Relaxed structures from a DFT study of a free-standing (0001) film of 10 cation layers cut from α (corundum, R-3c) Ga2O3; indexed on a 5.0 × 5.0 × 13.4 Å cell, bare

They can include metastable forms, forms that only their symmetry keeps from distorting, and reference structures, such as a clean host or a free molecule. Many lattices were held, and may come from another functional. Learned potentials proposed many of the starting structures, and made any amorphous part.

A bulk crystal (Ga2O3), relaxed in r2SCAN+rVV10 with the lattice free:
{"group": "R-3c", "cell": {"a": 4.991, "c": 13.437}, "sites": [["Ga", "12c", 0, 0, 0.1446], ["O", "18e", 0, 0.3032, 0.25]]}

A film (20 Ga and 30 O atoms), relaxed in r2SCAN+rVV10:
50
Lattice="4.9907 0 0 2.4954 4.3221 0 0 0 34.4" pbc="T T F"
Ga 4.983 0.005 7.019
O 1.767 0.068 7.108
O 4.041 1.51 7.107
O 1.655 2.758 7.107
Ga 4.984 2.886 8
Ga 2.489 1.445 8.351
O 5.761 1.549 9.353
O 3.44 2.881 9.352
O 5.755 4.225 9.352
Ga 4.986 0.003 10.228
Ga 4.989 2.884 10.765
O 4.24 1.32 11.611
O 6.719 3.017 11.612
O 4.01 4.316 11.611
Ga 2.495 1.443 12.418
Ga 0.002 0.002 13.036
O 3.253 0.134 13.845
O 0.986 1.443 13.845
O 3.254 2.752 13.846
Ga 4.994 2.884 14.667
Ga 2.5 1.443 15.258
O 4.239 1.572 16.082
O 6.509 2.883 16.082
O 4.239 4.194 16.082
Ga 0.006 0.001 16.905
Ga 4.998 2.882 17.497
O 0.764 1.311 18.32
O 3.26 3.011 18.32
O 5.981 4.321 18.32
Ga 2.504 1.44 19.143
Ga 2.506 4.321 19.735
O 1.751 0.13 20.556
O 4.018 1.439 20.556
O 1.752 2.748 20.556
Ga 5.004 2.879 21.365
Ga 2.51 1.438 21.983
O 5.755 1.561 22.79
O 3.489 2.888 22.791
O 5.771 4.186 22.79
Ga 2.51 4.319 23.637
Ga 5.006 2.878 24.173
O 4.232 1.331 25.049
O 1.742 2.977 25.05
O 4.057 4.321 25.049
Ga 2.513 1.435 26.051
Ga 2.513 4.316 26.403
O 3.346 0.122 27.294
O 0.96 1.369 27.295
O 3.234 2.812 27.294
Ga 5.009 2.875 27.381

A bulk crystal (Ga2O3), relaxed in r2SCAN+rVV10 with the lattice free:
{"group": "C2/m", "cell": {"a": 12.246, "b": 3.042, "c": 5.813, "beta": 103.77}, "sites": [["Ga", "4i", 0.0909, 0, 0.7953], ["Ga", "4i", 0.1589, 0.5, 0.3145], ["O", "4i", 0.0036, 0.5, 0.7445], ["O", "4i", 0.1658, 0, 0.1094], ["O", "4i", 0.173, 0, 0.5622]]}
